Relaxed surfaces of Hf5B6 (Cmmm)

Miller indices refer to the conventional cell with roughly a = 3.2 Å, b = 23.9 Å, c = 3.5 Å. A slab's termination, or an adsorbate's site, needn't be the most stable one. Unless it was free, the lattice is the bulk crystal's, which may come from another functional.

A (010) slab (6 B and 5 Hf atoms), relaxed in r2SCAN with the first 3 atoms held:
11
Lattice="3.1945 0 0 0 3.4964 0 0 0 24.935" pbc="T T F"
Hf 0 0 12.08
B 1.597 1.748 12.884
B 0 1.748 13.844
Hf 0 1.748 7.576
B 1.597 0 8.34
B 0 0 9.313
Hf 1.597 1.748 10.126
Hf 1.597 0 14.767
B 0 1.748 15.677
B 1.597 1.748 16.597
Hf 0 0 17.383
